Relaxed structures: P42/mnm RuO2(101) on P63/mmc Ti2InN(0001)

2 cells of RuO2(101) on 6 of Ti2InN(0001), with [10-1] along [1-100]; the film is strained by +2.9% and −2.5% in the plane and −0.4% along its normal. The learned potential PET-MAD placed the film on the substrate, for up to three pairs of terminations. DFT then relaxed up to 6 Å on each side of the interface, with the rest of the substrate held and the rest of the film rigid, and the same atoms of each slab alone.

The interface (12 In, 12 N, 40 O, 20 Ru and 24 Ti atoms), relaxed in r2SCAN+rVV10:
108
Lattice="0 5.3086 0 -9.1948 0 0 0 0 38.4" pbc="T T F"
In -6.138 1.757 6.922
In -3.073 1.757 6.922
In -0.008 1.757 6.922
In -7.671 4.412 6.922
In -4.606 4.412 6.922
In -1.541 4.412 6.922
Ti -7.666 0.88 9.377
Ti -4.601 0.88 9.377
Ti -1.536 0.88 9.377
Ti -6.133 3.534 9.377
Ti -3.068 3.534 9.377
Ti -0.004 3.534 9.377
N -7.667 2.651 10.487
N -4.602 2.651 10.487
N -1.537 2.651 10.487
N -6.134 5.306 10.487
N -3.069 5.306 10.487
N -0.004 5.306 10.487
Ti -6.133 1.766 11.589
Ti -3.068 1.766 11.589
Ti -0.003 1.766 11.589
Ti -7.665 4.42 11.589
Ti -4.601 4.42 11.589
Ti -1.536 4.42 11.589
In -7.662 0.885 13.944
In -4.597 0.885 13.944
In -1.532 0.885 13.944
In -6.13 3.539 13.944
In -3.065 3.539 13.944
In 0 3.539 13.944
Ti -9.166 1.782 16.27
Ti -3.101 1.758 16.309
Ti -7.629 4.412 16.309
Ti -1.564 4.436 16.27
Ti -6.107 1.769 16.422
Ti -4.623 4.423 16.422
N -0.002 0.016 17.338
N -1.533 2.671 17.337
N -3.055 0.009 17.431
N -7.675 2.663 17.432
N -4.591 2.616 17.457
N -6.139 5.27 17.457
Ti -1.494 0.936 18.491
Ti -0.042 3.59 18.491
Ti -7.69 0.813 18.595
Ti -3.04 3.468 18.595
Ti -4.482 0.825 18.843
Ti -6.248 3.479 18.846
O -2.827 1.674 19.738
O -7.904 4.329 19.739
O -7.112 1.936 20.016
O -3.621 4.591 20.015
Ru -6.417 0.123 20.663
Ru -8.915 2.573 20.656
Ru -4.315 2.776 20.662
Ru -1.817 5.227 20.656
O -0.399 0.967 21.445
O -1.139 3.621 21.445
O -4.993 1.123 21.456
O -5.739 3.777 21.456
O -7.971 2.592 22.575
O -3.383 2.596 22.555
O -7.351 5.249 22.555
O -2.763 5.246 22.574
Ru -8.809 0.946 23.259
Ru -4.199 0.961 23.256
Ru -6.534 3.615 23.255
Ru -1.925 3.6 23.259
O -5.668 1.983 24.011
O -1.078 1.979 24.008
O -5.064 4.637 24.01
O -0.459 4.631 24.007
O -7.982 0.81 25.058
O -3.387 0.813 25.059
O -7.347 3.466 25.058
O -2.752 3.463 25.058
Ru -6.516 1.825 25.795
Ru -1.918 1.825 25.795
Ru -8.814 4.48 25.794
Ru -4.217 4.48 25.794
O -5.697 0.197 26.536
O -1.1 0.197 26.536
O -5.034 2.85 26.536
O -0.437 2.85 26.536
O -7.347 1.661 27.576
O -2.75 1.661 27.576
O -7.982 4.315 27.575
O -3.384 4.315 27.575
Ru -6.538 0.034 28.334
Ru -1.94 0.034 28.334
Ru -8.791 2.688 28.334
Ru -4.194 2.688 28.334
O -5.05 1.056 29.054
O -0.453 1.056 29.054
O -5.68 3.713 29.052
O -1.082 3.713 29.052
O -7.938 2.539 30.116
O -3.34 2.539 30.116
O -7.392 5.192 30.118
O -2.795 5.192 30.118
Ru -8.921 0.881 30.824
Ru -4.323 0.881 30.824
Ru -6.405 3.537 30.822
Ru -1.808 3.537 30.822
O -5.597 2.03 31.53
O -0.999 2.03 31.53
O -5.133 4.682 31.535
O -0.536 4.682 31.535

The strained slab of P42/mnm RuO2(101) alone (40 O and 20 Ru atoms), relaxed in r2SCAN+rVV10:
60
Lattice="0 5.3086 0 -9.1948 0 0 0 0 25.6" pbc="T T F"
O -7.448 1.672 7.068
O -2.851 1.672 7.068
O -7.89 4.326 7.068
O -3.293 4.326 7.068
Ru -6.63 0.172 7.78
Ru -2.033 0.172 7.78
Ru -8.708 2.826 7.78
Ru -4.111 2.826 7.78
O -5.1 1.159 8.489
O -0.502 1.158 8.489
O -5.641 3.812 8.489
O -1.043 3.813 8.489
O -7.967 2.587 9.539
O -3.369 2.587 9.538
O -7.372 5.242 9.539
O -2.774 5.242 9.539
Ru -8.833 0.973 10.264
Ru -4.236 0.973 10.264
Ru -6.505 3.627 10.264
Ru -1.907 3.627 10.264
O -5.678 1.997 11.024
O -1.081 1.997 11.024
O -5.063 4.652 11.024
O -0.465 4.651 11.024
O -7.978 0.807 12.057
O -3.38 0.807 12.057
O -7.36 3.461 12.057
O -2.763 3.462 12.057
Ru -6.52 1.828 12.803
Ru -1.922 1.828 12.803
Ru -8.818 4.483 12.803
Ru -4.221 4.483 12.803
O -5.701 0.199 13.545
O -1.104 0.199 13.545
O -5.038 2.852 13.545
O -0.441 2.852 13.545
O -7.351 1.663 14.585
O -2.754 1.663 14.585
O -7.986 4.317 14.584
O -3.388 4.317 14.584
Ru -6.542 0.036 15.343
Ru -1.944 0.036 15.343
Ru -8.795 2.69 15.342
Ru -4.198 2.69 15.342
O -5.054 1.059 16.063
O -0.457 1.059 16.063
O -5.684 3.716 16.061
O -1.086 3.716 16.061
O -7.942 2.542 17.125
O -3.344 2.542 17.125
O -7.396 5.195 17.127
O -2.799 5.195 17.127
Ru -8.925 0.884 17.833
Ru -4.327 0.884 17.833
Ru -6.41 3.539 17.831
Ru -1.812 3.539 17.831
O -5.601 2.032 18.538
O -1.003 2.032 18.538
O -5.138 4.684 18.544
O -0.54 4.684 18.544
